Relaxed structures from a DFT study of the reaction Ge-H* + Hf(NMe2)4 → Ge-Hf(NMe2)3* + HNMe2 (ligand exchange on a hydrogen-ended surface) on Ge(100)-(2×1), with one H on each dimer atom

They can include metastable forms and reference structures, such as a clean host or a free molecule. Learned potentials proposed many of the starting structures, and made any amorphous part.

A slab (C6Ge56H41HfN3), relaxed in r2SCAN+rVV10 with the first 32 atoms held:
107
Lattice="11.3135 0 0 0 11.3135 0 0 0 30" pbc="T T F"
H 3.677 0.848 6.007
H 9.331 0.846 6
H 4.808 1.98 6.007
H 10.467 1.982 6
H 0.846 3.674 6
H 6.505 3.677 6.007
H 1.982 4.811 6
H 7.637 4.808 6.007
H 3.674 6.503 6
H 9.334 6.505 6.007
H 4.811 7.639 6
H 10.465 7.637 6.007
H 0.848 9.334 6.007
H 6.503 9.331 6
H 1.98 10.465 6.007
H 7.639 10.467 6
Ge 2.828 0 6.937
Ge 8.485 0 6.937
Ge 0 2.828 6.937
Ge 5.657 2.828 6.937
Ge 2.828 5.657 6.937
Ge 8.485 5.657 6.937
Ge 0 8.485 6.937
Ge 5.657 8.485 6.937
Ge 1.414 1.414 8.352
Ge 7.071 1.414 8.352
Ge 4.243 4.243 8.352
Ge 9.899 4.243 8.352
Ge 1.414 7.071 8.352
Ge 7.071 7.071 8.352
Ge 4.243 9.899 8.352
Ge 9.899 9.899 8.352
Ge 11.292 0.023 9.759
Ge 8.507 2.804 9.76
Ge 2.807 2.85 9.756
Ge 0.021 5.638 9.754
Ge 5.635 5.68 9.759
Ge 2.849 8.464 9.762
Ge 8.46 8.507 9.758
Ge 5.682 11.288 9.755
Ge 4.247 1.412 11.076
Ge 7.074 4.246 11.085
Ge 9.898 7.071 11.081
Ge 1.408 9.898 11.089
Ge 1.414 4.247 11.245
Ge 9.896 1.407 11.258
Ge 4.248 7.076 11.258
Ge 7.067 9.897 11.257
Ge 5.656 2.829 12.437
Ge 8.491 5.659 12.448
Ge 11.294 8.491 12.45
Ge 2.838 11.31 12.439
Ge 11.311 2.837 12.699
Ge 2.825 5.664 12.706
Ge 5.67 8.476 12.73
Ge 8.486 11.296 12.722
Ge 1.497 1.34 13.972
Ge 6.989 1.494 13.991
Ge 4.326 4.169 13.99
Ge 9.831 4.335 14.004
Ge 7.211 7.016 14.02
Ge 1.315 7.153 13.99
Ge 9.94 9.773 14.036
Ge 4.162 9.979 14.012
Ge 3.347 2.312 15.244
Ge 7.961 3.357 15.241
Ge 6.206 5.132 15.227
Ge 2.264 9.028 15.238
Ge 0.514 10.798 15.215
Ge 5.114 0.554 15.25
Ge 10.757 6.223 15.261
Ge 8.972 7.996 15.458
H 5.486 0.213 16.706
H 2.969 2.681 16.692
H 8.323 2.98 16.695
H 5.845 5.458 16.687
H 11.232 5.79 16.666
H 4.928 7.823 16.685
H 2.574 8.662 16.702
H 0.217 11.205 16.668
H 6.089 9.144 16.811
C 5.459 8.462 17.406
H 4.715 9.084 17.923
H 8.251 5.53 18.119
Hf 8.18 8.213 18.109
H 9.872 0.167 18.223
N 6.266 7.682 18.323
H 9.913 5.07 18.49
H 10.417 9.824 18.465
H 7.452 0.698 18.553
H 4.883 6.106 18.554
N 8.343 10.109 18.729
C 9.71 10.583 18.832
C 9.038 5.602 18.886
H 6.366 10.71 19.07
C 5.489 6.797 19.156
N 9.344 6.992 19.191
C 7.381 11.099 19.16
H 8.675 5.062 19.772
H 6.146 6.207 19.797
H 0.018 6.682 19.818
H 4.801 7.363 19.798
H 9.984 10.819 19.87
H 7.547 0.07 20.208
C 10.392 7.128 20.173
H 10.577 8.181 20.392
H 10.126 6.628 21.115
